Relaxed structures from a DFT study of CF4 adsorbed on amorphous SiO2 with 4.1 Si-CH3 per nm²

They can include metastable forms and reference structures, such as a clean host or a free molecule. Learned potentials proposed many of the starting structures, and made any amorphous part.

A slab (C7F4H24O54Si29), relaxed in r2SCAN+rVV10 with the first 34 atoms held:
118
Lattice="12.0481 0 0 -0.1842 12.0409 0 0 0 28" pbc="T T F"
H 6.495 8.504 5
H 1.397 2.37 5.221
H 5.891 4.253 5.189
H 11.44 11.547 5.236
O 0.269 11.591 5.618
O 0.771 2.226 5.933
O 8.161 3.645 6.092
H 10.633 4.226 6.212
Si 6.606 3.958 6.436
Si 6.571 8.685 6.449
Si 0.771 0.764 6.654
O 7.192 10.182 6.744
H 2.94 4.14 6.884
Si 9.444 3.98 7.027
O 5.941 2.668 7.147
O 7.549 7.546 7.092
O 5.076 8.57 7.086
O 2.237 0.405 7.21
O 6.488 5.182 7.481
O 9.145 0.083 7.704
O 11.695 0.874 7.784
O 9.067 5.368 7.81
O 3.884 10.753 7.875
O 9.703 2.679 7.951
Si 7.654 6.183 7.968
Si 7.948 10.878 8
Si 3.326 0.06 8.346
Si 10.2 1.178 8.301
Si 4.285 9.267 8.312
O 8.806 9.659 8.647
O 2.967 8.441 8.835
O 6.863 11.426 9.101
O 5.329 9.28 9.562
O 2.308 11.819 9.685
Si 2.996 4.308 8.334
O 2.994 5.902 8.482
O 4.47 1.164 8.659
Si 5.355 2.518 8.666
O 4.362 3.742 8.986
O 1.77 3.639 9.163
O 7.329 6.457 9.527
Si 2.85 7.032 9.597
O 6.511 2.626 9.816
O 10.336 1.087 9.901
Si 9.223 9.486 10.204
O 1.423 6.816 10.342
O 10.703 10.047 10.436
O 11.705 3.279 10.584
O 4.145 7.033 10.588
Si 1.276 3.344 10.679
O 9.043 7.975 10.716
Si 7.105 11.457 10.711
O 9.018 3.142 10.82
Si 10.441 2.334 10.933
Si 4.981 8.402 10.918
Si 7.572 2.41 11.026
Si 7.704 7.089 10.963
Si 2.025 0.323 11.128
O 7.924 0.842 11.061
O 8.203 10.357 11.093
O 1.97 1.957 11.194
O 0.339 11.857 11.356
O 6.424 7.961 11.514
O 1.663 4.595 11.679
Si 11.46 10.608 11.746
O 5.885 11.228 11.746
Si 1.177 6.158 11.812
O 3.972 9.259 11.848
O 8.063 5.989 12.069
O 0.34 9.359 12.186
O 2.795 11.678 12.25
O 10.741 1.769 12.405
O 7.058 2.726 12.538
O 11.729 6.201 12.452
O 1.959 7.206 12.8
Si 3.383 10.317 12.931
O 10.416 11.19 12.861
H 10.409 4.324 13.152
F 3.971 2.915 13.257
H 8.939 3.442 13.289
Si 1.167 8.555 13.322
Si 5.995 11.198 13.408
Si 10.323 0.649 13.501
Si 8.575 5.839 13.619
C 9.495 4.244 13.74
H 7.096 9.076 13.712
H 8.312 10.341 13.71
O 8.761 0.963 13.84
O 6.211 0.679 13.934
Si 7.356 1.81 13.893
O 2.267 9.592 13.861
O 4.564 10.67 13.947
Si 11.323 6.657 14.007
O 9.729 6.961 13.993
C 7.311 10.091 14.048
F 1.981 2.688 14.087
C 3.19 3.197 14.281
F 3.097 4.513 14.42
H 6.3 5.423 14.437
O 0.062 8.051 14.384
H 6.75 7.116 14.62
C 7.115 6.092 14.721
H 0.345 0.625 14.809
H 9.767 3.97 14.757
H -0.037 4.414 14.866
C 11.338 0.809 15.023
H 7.288 10.103 15.141
C 11.936 5.428 15.253
F 3.704 2.678 15.388
H 11.248 1.806 15.459
C 7.165 2.747 15.464
H 6.192 3.238 15.489
H 0.883 5.743 15.573
H 7.928 3.487 15.675
H 11.02 0.08 15.772
H 7.35 5.925 15.774
H 11.298 5.412 16.139
H 7.171 2.007 16.269

A slab (C7F4H24O54Si29), relaxed in r2SCAN+rVV10 with the first 34 atoms held:
118
Lattice="12.0481 0 0 -0.1842 12.0409 0 0 0 28" pbc="T T F"
H 6.495 8.504 5
H 1.397 2.37 5.221
H 5.891 4.253 5.189
H 11.44 11.547 5.236
O 0.269 11.591 5.618
O 0.771 2.226 5.933
O 8.161 3.645 6.092
H 10.633 4.226 6.212
Si 6.606 3.958 6.436
Si 6.571 8.685 6.449
Si 0.771 0.764 6.654
O 7.192 10.182 6.744
H 2.94 4.14 6.884
Si 9.444 3.98 7.027
O 5.941 2.668 7.147
O 7.549 7.546 7.092
O 5.076 8.57 7.086
O 2.237 0.405 7.21
O 6.488 5.182 7.481
O 9.145 0.083 7.704
O 11.695 0.874 7.784
O 9.067 5.368 7.81
O 3.884 10.753 7.875
O 9.703 2.679 7.951
Si 7.654 6.183 7.968
Si 7.948 10.878 8
Si 3.326 0.06 8.346
Si 10.2 1.178 8.301
Si 4.285 9.267 8.312
O 8.806 9.659 8.647
O 2.967 8.441 8.835
O 6.863 11.426 9.101
O 5.329 9.28 9.562
O 2.308 11.819 9.685
Si 2.997 4.308 8.334
O 2.996 5.902 8.48
O 4.47 1.163 8.659
Si 5.356 2.518 8.666
O 4.363 3.742 8.986
O 1.772 3.641 9.166
O 7.33 6.455 9.527
Si 2.85 7.032 9.595
O 6.513 2.624 9.814
O 10.335 1.087 9.902
Si 9.223 9.485 10.203
O 1.421 6.817 10.337
O 10.703 10.047 10.435
O 11.706 3.277 10.585
O 4.145 7.033 10.587
Si 1.277 3.345 10.683
O 9.043 7.975 10.716
Si 7.105 11.455 10.711
O 9.018 3.14 10.823
Si 10.441 2.333 10.935
Si 4.98 8.402 10.918
Si 7.571 2.408 11.025
Si 7.704 7.089 10.964
Si 2.024 0.323 11.127
O 7.922 0.84 11.065
O 8.204 10.356 11.093
O 1.971 1.956 11.195
O 0.339 11.858 11.356
O 6.423 7.961 11.514
O 1.659 4.598 11.681
Si 11.457 10.61 11.746
O 5.884 11.219 11.744
Si 1.171 6.16 11.806
O 3.967 9.259 11.846
O 8.065 5.991 12.072
O 0.336 9.361 12.189
O 2.794 11.679 12.252
O 10.743 1.77 12.408
O 11.722 6.206 12.441
O 7.052 2.724 12.536
O 1.954 7.206 12.798
Si 3.382 10.316 12.931
O 10.411 11.193 12.859
H 10.401 4.316 13.169
F 3.932 2.766 13.34
H 8.926 3.443 13.291
Si 1.164 8.555 13.323
Si 5.997 11.187 13.405
Si 10.322 0.651 13.503
Si 8.571 5.84 13.625
H 7.108 9.069 13.703
H 8.316 10.341 13.711
O 8.762 0.974 13.846
C 9.482 4.24 13.75
O 6.216 0.668 13.928
Si 7.35 1.809 13.891
O 2.265 9.591 13.861
O 4.565 10.663 13.945
Si 11.326 6.652 14.002
O 9.732 6.954 14.002
C 7.315 10.084 14.044
F 1.898 2.66 14.082
C 3.181 2.669 14.42
H 6.299 5.42 14.45
O 0.06 8.047 14.385
H 6.736 7.119 14.606
C 7.109 6.099 14.722
H 0.34 0.589 14.817
H 9.745 3.964 14.769
H 11.974 4.393 14.857
C 11.337 0.797 15.027
F 3.467 1.555 15.071
H 7.287 10.09 15.136
F 3.413 3.713 15.21
C -0.082 5.416 15.226
H 11.268 1.797 15.461
C 7.126 2.745 15.458
H 6.126 3.183 15.482
H 0.945 5.694 15.472
H 7.845 3.532 15.657
H 11 0.078 15.777
H 7.347 5.951 15.777
H 11.392 5.444 16.154
H 7.179 2.016 16.27

A slab (C7F4H24O54Si29), relaxed in r2SCAN+rVV10 with the first 34 atoms held:
118
Lattice="12.0481 0 0 -0.1842 12.0409 0 0 0 28" pbc="T T F"
H 6.495 8.504 5
H 1.397 2.37 5.221
H 5.891 4.253 5.189
H 11.44 11.547 5.236
O 0.269 11.591 5.618
O 0.771 2.226 5.933
O 8.161 3.645 6.092
H 10.633 4.226 6.212
Si 6.606 3.958 6.436
Si 6.571 8.685 6.449
Si 0.771 0.764 6.654
O 7.192 10.182 6.744
H 2.94 4.14 6.884
Si 9.444 3.98 7.027
O 5.941 2.668 7.147
O 7.549 7.546 7.092
O 5.076 8.57 7.086
O 2.237 0.405 7.21
O 6.488 5.182 7.481
O 9.145 0.083 7.704
O 11.695 0.874 7.784
O 9.067 5.368 7.81
O 3.884 10.753 7.875
O 9.703 2.679 7.951
Si 7.654 6.183 7.968
Si 7.948 10.878 8
Si 3.326 0.06 8.346
Si 10.2 1.178 8.301
Si 4.285 9.267 8.312
O 8.806 9.659 8.647
O 2.967 8.441 8.835
O 6.863 11.426 9.101
O 5.329 9.28 9.562
O 2.308 11.819 9.685
Si 2.996 4.307 8.335
O 2.994 5.901 8.48
O 4.469 1.164 8.659
Si 5.356 2.518 8.666
O 4.363 3.742 8.986
O 1.773 3.638 9.167
O 7.33 6.456 9.527
Si 2.85 7.032 9.595
O 6.513 2.623 9.813
O 10.335 1.087 9.902
Si 9.223 9.485 10.203
O 1.421 6.818 10.338
O 10.703 10.047 10.434
O 11.707 3.275 10.586
O 4.145 7.032 10.586
Si 1.278 3.344 10.684
O 9.043 7.974 10.716
Si 7.105 11.454 10.711
O 9.017 3.139 10.825
Si 10.442 2.332 10.936
Si 4.98 8.401 10.917
Si 7.57 2.406 11.026
Si 7.704 7.088 10.964
Si 2.024 0.322 11.128
O 7.923 0.839 11.065
O 8.204 10.355 11.093
O 1.972 1.956 11.199
O 0.339 11.857 11.357
O 6.423 7.96 11.514
O 1.659 4.598 11.68
Si 11.457 10.61 11.746
O 5.885 11.22 11.744
Si 1.171 6.159 11.807
O 3.967 9.257 11.845
O 8.064 5.991 12.071
O 0.335 9.361 12.189
O 2.795 11.677 12.251
O 10.743 1.769 12.409
O 11.721 6.206 12.442
O 7.048 2.722 12.535
O 1.954 7.206 12.798
Si 3.382 10.314 12.931
O 10.409 11.192 12.857
H 10.399 4.315 13.171
H 8.921 3.444 13.291
Si 1.163 8.555 13.323
F 3.91 2.692 13.413
Si 5.997 11.186 13.406
Si 10.32 0.649 13.503
Si 8.57 5.84 13.624
H 7.11 9.068 13.702
H 8.317 10.341 13.709
O 8.76 0.973 13.845
C 9.479 4.24 13.751
O 6.214 0.667 13.931
Si 7.348 1.808 13.891
O 2.265 9.591 13.861
O 4.566 10.659 13.945
Si 11.325 6.652 14.002
O 9.731 6.955 14.001
C 7.316 10.083 14.043
F 1.857 2.653 14.103
O 0.059 8.047 14.385
C 3.128 2.522 14.462
H 6.3 5.419 14.454
H 6.731 7.12 14.599
C 7.107 6.103 14.721
H 0.329 0.551 14.828
H 9.739 3.962 14.77
H 11.963 4.393 14.864
C 11.331 0.789 15.03
F 3.314 1.32 14.977
H 7.29 10.089 15.136
C 11.962 5.418 15.227
F 3.415 3.443 15.377
H 11.285 1.795 15.452
C 7.125 2.745 15.458
H 6.118 3.167 15.488
H 0.944 5.69 15.469
H 7.833 3.543 15.649
H 10.972 0.087 15.786
H 7.347 5.962 15.777
H 11.392 5.454 16.158
H 7.194 2.019 16.272
